Relaxed point defects in MgGa2GeN4 (I-42m)

Each is one defect in a periodic cell, named by the atoms that it adds and removes. Nearby atoms may have rearranged, and its site needn't be the most stable one. Unless it was free, the lattice is the bulk crystal's, which may come from another functional.

One interstitial Au atom (AuGa20Ge10Mg10N40, charge +3), relaxed in r2SCAN:
81
Lattice="-4.5741 0 8.8146 -9.1482 4.5741 0 -6.8612 -6.8612 -4.4073" pbc="T T T"
Mg -16.01 -2.293 -4.371
N -8.116 -5.681 -3.275
N -10.227 -3.507 -3.281
Ga -11.415 -4.616 -2.193
Ga -7.054 -4.573 -2.178
Ga -13.696 -2.495 -2.179
Ga -9.156 -2.289 -2.221
Ga -11.229 0.006 -2.195
Mg -13.706 0 -1.765
N -10.36 -5.797 -1.077
N -12.468 -3.414 -1.066
N -7.979 -3.337 -1.078
N -14.991 -1.284 -1.064
N -10.323 -1.235 -1.075
N -5.829 -1.166 -1.088
N -7.945 1.224 -1.097
N -12.421 1.299 -1.12
Mg -9.154 -4.598 0.044
Ge -11.353 -2.366 -0.005
Ge -6.941 -2.209 -0.017
Mg -9.139 0.025 0.036
Mg -4.584 0.02 0.039
Ge -6.86 2.262 0.009
Ge -16.044 -2.341 0.093
Ge -11.397 2.325 0.071
Au -13.746 -0.029 0.749
N -3.363 -1.207 1.137
N -10.358 1.218 1.148
N -5.802 1.219 1.139
N -7.948 3.322 1.123
N -14.937 -3.385 1.159
N -10.325 -3.382 1.165
N -5.966 -3.199 1.214
N -12.347 -1.397 1.227
N -17.091 -1.231 1.155
N -7.955 -1.185 1.155
Ga -11.421 -4.581 2.243
Ga -18.309 -2.313 2.234
Ga -9.142 -2.273 2.239
Ga -6.867 0.022 2.239
Ga -9.149 2.276 2.247
Ga -13.714 -2.4 2.286
Ga -4.588 -2.19 2.254
Ga -16.1 -0.006 2.264
Ga -11.336 -0.017 2.261
Ga -2.306 -0.014 2.256
N -12.666 1.047 3.245
N -10.216 -5.66 3.338
N -17.235 -3.504 3.335
N -14.785 -1.066 3.288
N -5.655 -1.031 3.347
N -8.074 1.086 3.328
N -10.211 3.505 3.323
N -12.62 -3.543 3.381
N -8.092 -3.488 3.366
N -10.187 -1.087 3.373
Ge -13.749 -4.595 4.433
Ge -9.16 -4.584 4.394
Mg -16.027 -2.289 4.44
Mg -6.855 -2.26 4.443
Ge -13.699 -0.006 4.398
Ge -9.134 0.036 4.437
Mg -11.449 2.287 4.412
Mg -11.413 -2.302 4.471
Ge -4.571 0.02 4.452
Mg -6.851 2.258 4.467
N -12.655 -1.067 5.525
N -8.046 -1.014 5.538
N -14.741 1.094 5.501
N -10.232 1.082 5.53
N -12.649 3.503 5.532
N -17.245 -1.045 5.635
N -5.622 1.076 5.573
N -10.187 -3.543 5.65
Ga -9.148 -2.084 6.633
Ga -11.465 0.041 6.608
Ga -13.704 2.315 6.636
Ga -6.833 0.027 6.659
Ga -9.168 2.272 6.653
N -5.785 -1.217 7.733
N -7.941 1.211 7.73

One interstitial Au atom (AuGa20Ge10Mg10N40, charge +1), relaxed in r2SCAN:
81
Lattice="-4.5741 0 8.8146 -9.1482 4.5741 0 -6.8612 -6.8612 -4.4073" pbc="T T T"
Mg -16.01 -2.293 -4.371
N -8.159 -5.692 -3.315
N -10.235 -3.523 -3.275
N -12.697 -1.047 -3.166
Ga -11.426 -4.619 -2.192
Ga -7.054 -4.622 -2.218
Ga -13.755 -2.492 -2.216
Ga -9.156 -2.304 -2.212
Ga -11.259 0.027 -2.225
Mg -13.733 -0.013 -1.619
N -15.092 -1.384 -1.282
N -12.372 1.352 -1.285
N -10.357 -5.805 -1.088
N -12.49 -3.405 -1.089
N -7.964 -3.361 -1.089
N -10.346 -1.238 -1.097
N -5.812 -1.197 -1.096
N -7.939 1.198 -1.123
Mg -9.141 -4.606 0.035
Ge -11.383 -2.354 -0.002
Ge -16.03 -2.323 0.015
Ge -6.917 -2.245 -0.005
Mg -9.155 0.01 0.015
Mg -4.581 -0.004 0.024
Ge -6.86 2.235 -0.014
Ge -11.43 2.297 0.004
Au -13.732 -0.02 0.799
N -14.946 -3.368 1.131
N -10.325 -3.393 1.14
N -17.073 -1.237 1.139
N -7.965 -1.191 1.13
N -3.372 -1.236 1.115
N -10.382 1.207 1.109
N -5.795 1.199 1.124
N -7.955 3.277 1.072
N -5.973 -3.194 1.268
N -12.338 -1.413 1.268
Ga -11.426 -4.572 2.239
Ga -18.296 -2.297 2.234
Ga -9.144 -2.284 2.231
Ga -6.868 0.002 2.226
Ga -2.312 -0.044 2.232
Ga -9.18 2.273 2.211
Ga -13.749 -2.358 2.287
Ga -4.565 -2.238 2.271
Ga -16.062 -0.03 2.276
Ga -11.377 0 2.26
N -10.214 -5.652 3.341
N -17.232 -3.51 3.33
N -5.644 -1.033 3.343
N -12.631 1.066 3.332
N -8.081 1.096 3.297
N -10.253 3.462 3.324
N -12.646 -3.545 3.367
N -8.099 -3.503 3.367
N -14.818 -1.094 3.38
N -10.188 -1.081 3.359
Ge -13.772 -4.6 4.412
Ge -9.163 -4.581 4.422
Mg -6.848 -2.274 4.433
Ge -13.686 -0.016 4.414
Ge -9.135 0.044 4.412
Ge -4.57 0.02 4.447
Mg -6.862 2.27 4.449
Mg -16.049 -2.296 4.484
Mg -11.414 -2.314 4.452
Mg -11.451 2.284 4.457
N -12.645 -1.097 5.53
N -8.042 -0.998 5.497
N -14.722 1.093 5.491
N -10.223 1.07 5.537
N -12.65 3.524 5.548
N -5.626 1.09 5.557
N -10.197 -3.548 5.65
Ga -9.121 -2.105 6.59
Ga -11.451 0.003 6.601
Ga -6.832 0.021 6.64
Ga -13.71 2.316 6.633
Ga -9.165 2.283 6.627
N -5.771 -1.197 7.73
N -7.958 1.207 7.703

One interstitial Au atom (AuGa20Ge10Mg10N40, charge +2, atomic moments summing to 0.8 μB), relaxed in r2SCAN:
81
Lattice="-4.5741 0 8.8146 -9.1482 4.5741 0 -6.8612 -6.8612 -4.4073" pbc="T T T"
Mg -16.007 -2.289 -4.369
N -8.133 -5.684 -3.289
N -10.228 -3.512 -3.273
Ga -11.418 -4.613 -2.189
Ga -7.055 -4.59 -2.191
Ga -13.722 -2.495 -2.188
Ga -9.153 -2.293 -2.212
Ga -11.239 0.02 -2.204
Mg -13.718 -0.002 -1.703
N -15.048 -1.339 -1.178
N -12.39 1.334 -1.204
N -10.356 -5.796 -1.076
N -12.475 -3.408 -1.07
N -7.97 -3.343 -1.076
N -10.332 -1.233 -1.08
N -5.818 -1.177 -1.086
N -7.939 1.215 -1.103
Mg -9.145 -4.597 0.046
Ge -11.366 -2.356 0.004
Ge -6.926 -2.222 -0.004
Mg -9.145 0.022 0.032
Mg -4.58 0.012 0.038
Ge -11.41 2.316 0.044
Ge -6.857 2.253 0.004
Ge -16.039 -2.333 0.063
Au -13.735 -0.019 0.756
N -7.957 -1.182 1.147
N -3.366 -1.218 1.132
N -10.369 1.216 1.134
N -5.796 1.213 1.136
N -7.951 3.304 1.104
N -14.938 -3.373 1.152
N -10.321 -3.383 1.158
N -5.963 -3.194 1.244
N -17.08 -1.231 1.152
N -12.342 -1.399 1.251
Ga -11.42 -4.571 2.247
Ga -18.3 -2.302 2.238
Ga -9.139 -2.273 2.24
Ga -6.865 0.016 2.238
Ga -9.161 2.275 2.237
Ga -13.73 -2.372 2.293
Ga -4.576 -2.211 2.269
Ga -16.076 -0.013 2.273
Ga -11.355 -0.008 2.266
Ga -2.309 -0.024 2.25
N -10.211 -5.652 3.344
N -17.231 -3.503 3.338
N -14.801 -1.076 3.34
N -12.648 1.06 3.293
N -8.074 1.094 3.321
N -10.231 3.486 3.327
N -12.631 -3.539 3.379
N -8.091 -3.492 3.369
N -10.185 -1.081 3.372
N -5.647 -1.028 3.351
Ge -13.757 -4.593 4.428
Ge -9.157 -4.578 4.41
Mg -6.848 -2.263 4.442
Ge -13.692 -0.008 4.411
Ge -9.133 0.043 4.431
Mg -11.449 2.287 4.438
Mg -16.035 -2.288 4.467
Mg -11.411 -2.304 4.467
Ge -4.569 0.023 4.455
Mg -6.853 2.267 4.466
N -12.648 -1.078 5.533
N -8.04 -1.002 5.524
N -14.729 1.098 5.502
N -10.226 1.08 5.539
N -12.646 3.517 5.544
N -17.256 -1.043 5.648
N -5.62 1.087 5.572
N -10.189 -3.542 5.655
Ga -9.133 -2.087 6.616
Ga -11.456 0.025 6.61
Ga -13.703 2.319 6.64
Ga -9.164 2.28 6.647
Ga -6.829 0.028 6.656
N -5.774 -1.203 7.737
N -7.946 1.212 7.723
